Relaxed structures: Fm-3m Pt(110) on Amm2 La4O4Se3(100)

10 cells of Pt(110) on 4 of La4O4Se3(100), with [1-14] along [010]; the film is strained by +1.2% and −2.9% in the plane and +1.6% along its normal. The learned potential PET-MAD placed the film on the substrate, for up to three pairs of terminations. DFT then relaxed up to 6 Å on each side of the interface, with the rest of the substrate held and the rest of the film rigid, and the same atoms of each slab alone.

The interface (La48O48Pt90Se36), relaxed in r2SCAN+rVV10:
222
Lattice="-8.1841 0 0 -4.092 -13.1573 0 0 0 51.2" pbc="T T F"
Se -8.181 -8.927 6.585
Se -4.089 -8.927 6.585
O -8.185 -5.434 6.819
O -4.093 -5.434 6.819
La -10.234 -6.597 6.869
La -6.142 -6.597 6.869
La -10.232 -10.689 8.484
La -6.14 -10.689 8.484
O -8.183 -11.76 8.68
O -4.091 -11.76 8.68
La -8.188 -4.138 8.746
La -4.096 -4.138 8.746
O -6.139 -5.304 8.798
O -2.047 -5.304 8.798
Se -8.185 -8.402 9.389
Se -4.093 -8.402 9.389
Se -6.136 -1.778 9.494
Se -2.045 -1.778 9.494
La -8.185 -12.825 10.707
La -4.093 -12.825 10.707
O -10.231 -11.56 10.773
O -6.139 -11.56 10.773
La -6.139 -6.443 10.887
La -2.046 -6.443 10.887
O -8.187 -5.097 10.862
O -4.095 -5.097 10.862
Se -8.184 -8.444 12.021
Se -4.092 -8.444 12.021
Se -6.138 -1.865 12.021
Se -2.046 -1.865 12.021
O -8.184 -11.976 12.964
O -4.092 -11.976 12.964
La -10.23 -10.715 13.026
La -6.138 -10.715 13.026
O -6.138 -5.397 12.964
O -2.046 -5.397 12.964
La -8.184 -4.137 13.026
La -4.092 -4.137 13.026
O -10.23 -12.015 15.045
O -6.138 -12.015 15.045
Se -8.184 -9.078 15.045
Se -4.092 -9.078 15.045
La -6.138 -6.579 15.045
La -2.046 -6.579 15.045
O -8.184 -5.436 15.045
O -4.092 -5.436 15.045
Se -6.138 -2.5 15.045
Se -2.046 -2.5 15.045
La -4.092 0 15.045
La 0 0 15.045
O -8.184 -11.976 17.125
O -4.092 -11.976 17.125
La -10.23 -10.715 17.064
La -6.138 -10.715 17.064
O -6.138 -5.397 17.125
O -2.046 -5.397 17.125
La -8.184 -4.137 17.064
La -4.092 -4.137 17.064
Se -8.184 -8.444 18.068
Se -4.092 -8.444 18.068
Se -6.138 -1.865 18.068
Se -2.046 -1.865 18.068
La -8.184 -12.917 19.312
La -4.092 -12.917 19.312
O -10.23 -11.626 19.312
O -6.138 -11.626 19.312
La -6.138 -6.339 19.312
La -2.046 -6.339 19.312
O -8.184 -5.048 19.312
O -4.092 -5.048 19.312
Se -8.184 -8.444 20.555
Se -4.092 -8.444 20.555
Se -6.138 -1.865 20.555
Se -2.046 -1.865 20.555
O -8.184 -11.976 21.499
O -4.092 -11.976 21.499
O -6.138 -5.397 21.499
O -2.046 -5.397 21.499
La -10.23 -10.715 21.56
La -6.138 -10.715 21.56
La -8.184 -4.137 21.56
La -4.092 -4.137 21.56
O -10.23 -12.015 23.579
O -6.138 -12.015 23.579
Se -8.184 -9.078 23.579
Se -4.092 -9.078 23.579
La -6.138 -6.579 23.579
La -2.046 -6.579 23.579
O -8.184 -5.436 23.579
O -4.092 -5.436 23.579
Se -6.138 -2.5 23.579
Se -2.046 -2.5 23.579
La -4.092 0 23.579
La 0 0 23.579
La -10.23 -10.715 25.598
La -6.138 -10.715 25.598
La -8.184 -4.137 25.598
La -4.092 -4.137 25.598
O -8.184 -11.976 25.659
O -4.092 -11.976 25.659
O -6.138 -5.397 25.659
O -2.046 -5.397 25.659
Se -2.049 -1.807 26.494
Se -8.183 -8.568 26.756
Se -4.09 -8.634 26.948
Se -6.136 -1.975 26.867
O -8.195 -5.083 27.747
La -8.176 -12.888 27.804
La -4.076 -12.878 27.806
O -10.213 -11.62 27.821
O -6.128 -11.602 27.806
La -6.112 -6.374 27.827
La -2.065 -6.381 27.827
O -4.078 -5.099 27.79
Se -2.003 -1.862 29.03
Se -8.187 -8.324 29.237
Se -4.049 -8.276 29.427
Se -6.082 -1.851 29.408
O -6.146 -5.281 29.792
O -2.027 -5.324 29.846
O -8.153 -11.801 29.871
O -4.061 -11.775 29.879
La -6.127 -10.596 30.029
La -8.204 -4.314 29.965
La -10.194 -10.69 30.133
La -4.077 -4.494 30.247
O -10.136 -12.527 31.649
La -3.973 -0.361 31.583
La -8.187 -0.239 31.625
O -6.098 -12.186 31.676
Se -1.928 -2.723 31.805
Se -6.665 -4.674 32.634
Pt -4.468 -5.288 33.387
Pt -7.367 -9.176 33.502
Pt -3.72 -7.867 33.485
Pt -8.147 -6.567 33.492
Pt -5.39 -2.58 33.46
Pt -11.071 -10.402 33.572
Pt -9.015 -3.955 33.641
Pt -10.213 -13.001 33.706
Pt -6.608 -11.831 33.663
Pt -1.717 -1.359 33.828
Pt -5.13 -9.787 34.828
Pt -9.602 -8.444 34.767
Pt -2.324 -5.937 34.785
Pt -4.33 -12.401 34.926
Pt -8.817 -11.025 34.89
Pt -5.935 -7.233 34.877
Pt -3.173 -3.378 34.941
Pt -7.558 -1.903 34.965
Pt -3.975 -0.704 34.97
Pt -6.771 -4.587 35.098
Pt -10.26 -13.072 36.34
Pt -6.582 -11.766 36.313
Pt -7.377 -9.149 36.342
Pt -3.678 -7.871 36.324
Pt -11.072 -10.454 36.363
Pt -8.234 -6.567 36.353
Pt -4.505 -5.272 36.361
Pt -9.074 -3.917 36.397
Pt -5.345 -2.595 36.379
Pt -1.666 -1.244 36.423
Pt -8.814 -11.126 37.74
Pt -5.138 -9.813 37.742
Pt -9.635 -8.509 37.732
Pt -5.943 -7.197 37.742
Pt -2.276 -5.891 37.741
Pt -4.325 -12.431 37.765
Pt -6.775 -4.565 37.764
Pt -3.106 -3.247 37.773
Pt -7.586 -1.911 37.775
Pt -3.926 -0.594 37.77
Pt -10.252 -13.106 39.171
Pt -6.569 -11.79 39.171
Pt -11.071 -10.475 39.171
Pt -7.388 -9.159 39.171
Pt -3.705 -7.843 39.171
Pt -8.206 -6.527 39.171
Pt -4.523 -5.212 39.171
Pt -9.025 -3.896 39.171
Pt -5.342 -2.58 39.171
Pt -1.659 -1.265 39.171
Pt -4.319 -12.448 40.557
Pt -8.82 -11.132 40.557
Pt -5.138 -9.817 40.557
Pt -9.639 -8.501 40.557
Pt -5.956 -7.185 40.557
Pt -2.273 -5.869 40.557
Pt -6.774 -4.554 40.557
Pt -3.091 -3.238 40.557
Pt -7.593 -1.922 40.557
Pt -3.91 -0.606 40.557
Pt -10.252 -13.104 41.969
Pt -6.569 -11.789 41.969
Pt -11.071 -10.473 41.969
Pt -7.388 -9.157 41.969
Pt -3.705 -7.842 41.969
Pt -8.206 -6.526 41.969
Pt -4.523 -5.21 41.969
Pt -9.024 -3.894 41.969
Pt -5.342 -2.579 41.969
Pt -1.659 -1.263 41.969
Pt -4.315 -12.448 43.463
Pt -8.816 -11.132 43.463
Pt -5.134 -9.816 43.463
Pt -9.635 -8.501 43.463
Pt -5.952 -7.185 43.463
Pt -2.269 -5.869 43.463
Pt -6.77 -4.553 43.463
Pt -3.088 -3.238 43.463
Pt -7.589 -1.922 43.463
Pt -3.906 -0.606 43.463
Pt -10.248 -13.107 44.687
Pt -6.565 -11.791 44.687
Pt -11.066 -10.475 44.687
Pt -7.383 -9.159 44.687
Pt -3.701 -7.844 44.687
Pt -8.202 -6.528 44.687
Pt -4.519 -5.212 44.687
Pt -9.02 -3.896 44.687
Pt -5.337 -2.581 44.687
Pt -1.655 -1.265 44.687

The strained slab of Fm-3m Pt(110) alone (Pt90), relaxed in r2SCAN+rVV10:
90
Lattice="-8.1841 0 0 -4.092 -13.1573 0 0 0 25.6" pbc="T T F"
Pt -10.213 -13.107 7.311
Pt -6.53 -11.791 7.311
Pt -11.031 -10.475 7.311
Pt -7.349 -9.159 7.311
Pt -3.666 -7.844 7.311
Pt -8.167 -6.528 7.311
Pt -4.484 -5.212 7.311
Pt -8.986 -3.896 7.311
Pt -5.303 -2.581 7.311
Pt -1.62 -1.265 7.311
Pt -4.28 -12.45 8.53
Pt -8.781 -11.134 8.53
Pt -5.098 -9.818 8.53
Pt -9.6 -8.502 8.53
Pt -5.917 -7.187 8.53
Pt -2.234 -5.871 8.53
Pt -6.735 -4.555 8.53
Pt -3.052 -3.239 8.53
Pt -7.554 -1.924 8.53
Pt -3.871 -0.608 8.53
Pt -10.214 -13.11 10.026
Pt -6.532 -11.794 10.026
Pt -11.033 -10.478 10.026
Pt -7.35 -9.162 10.026
Pt -3.667 -7.847 10.026
Pt -8.168 -6.531 10.026
Pt -4.486 -5.215 10.026
Pt -8.987 -3.899 10.026
Pt -5.304 -2.584 10.026
Pt -1.621 -1.268 10.026
Pt -4.281 -12.452 11.397
Pt -8.783 -11.136 11.397
Pt -5.1 -9.821 11.397
Pt -9.601 -8.505 11.397
Pt -5.918 -7.189 11.397
Pt -2.235 -5.873 11.397
Pt -6.737 -4.558 11.397
Pt -3.054 -3.242 11.397
Pt -7.555 -1.926 11.397
Pt -3.872 -0.611 11.397
Pt -10.215 -13.109 12.807
Pt -6.532 -11.793 12.807
Pt -11.034 -10.478 12.807
Pt -7.351 -9.162 12.807
Pt -3.668 -7.846 12.807
Pt -8.169 -6.53 12.807
Pt -4.486 -5.215 12.807
Pt -8.988 -3.899 12.807
Pt -5.305 -2.583 12.807
Pt -1.622 -1.268 12.807
Pt -4.282 -12.451 14.193
Pt -8.783 -11.135 14.193
Pt -5.101 -9.82 14.193
Pt -9.602 -8.504 14.193
Pt -5.919 -7.188 14.193
Pt -2.236 -5.872 14.193
Pt -6.737 -4.557 14.193
Pt -3.055 -3.241 14.193
Pt -7.556 -1.925 14.193
Pt -3.873 -0.61 14.193
Pt -10.215 -13.107 15.606
Pt -6.532 -11.792 15.606
Pt -11.033 -10.476 15.606
Pt -7.351 -9.16 15.606
Pt -3.668 -7.845 15.606
Pt -8.169 -6.529 15.606
Pt -4.486 -5.213 15.606
Pt -8.988 -3.897 15.606
Pt -5.305 -2.582 15.606
Pt -1.622 -1.266 15.606
Pt -4.278 -12.451 17.099
Pt -8.78 -11.135 17.099
Pt -5.097 -9.819 17.099
Pt -9.598 -8.504 17.099
Pt -5.915 -7.188 17.099
Pt -2.232 -5.872 17.099
Pt -6.733 -4.556 17.099
Pt -3.051 -3.241 17.099
Pt -7.552 -1.925 17.099
Pt -3.869 -0.609 17.099
Pt -10.211 -13.11 18.323
Pt -6.528 -11.794 18.323
Pt -11.029 -10.478 18.323
Pt -7.346 -9.162 18.323
Pt -3.664 -7.847 18.323
Pt -8.165 -6.531 18.323
Pt -4.482 -5.215 18.323
Pt -8.983 -3.899 18.323
Pt -5.3 -2.584 18.323
Pt -1.618 -1.268 18.323
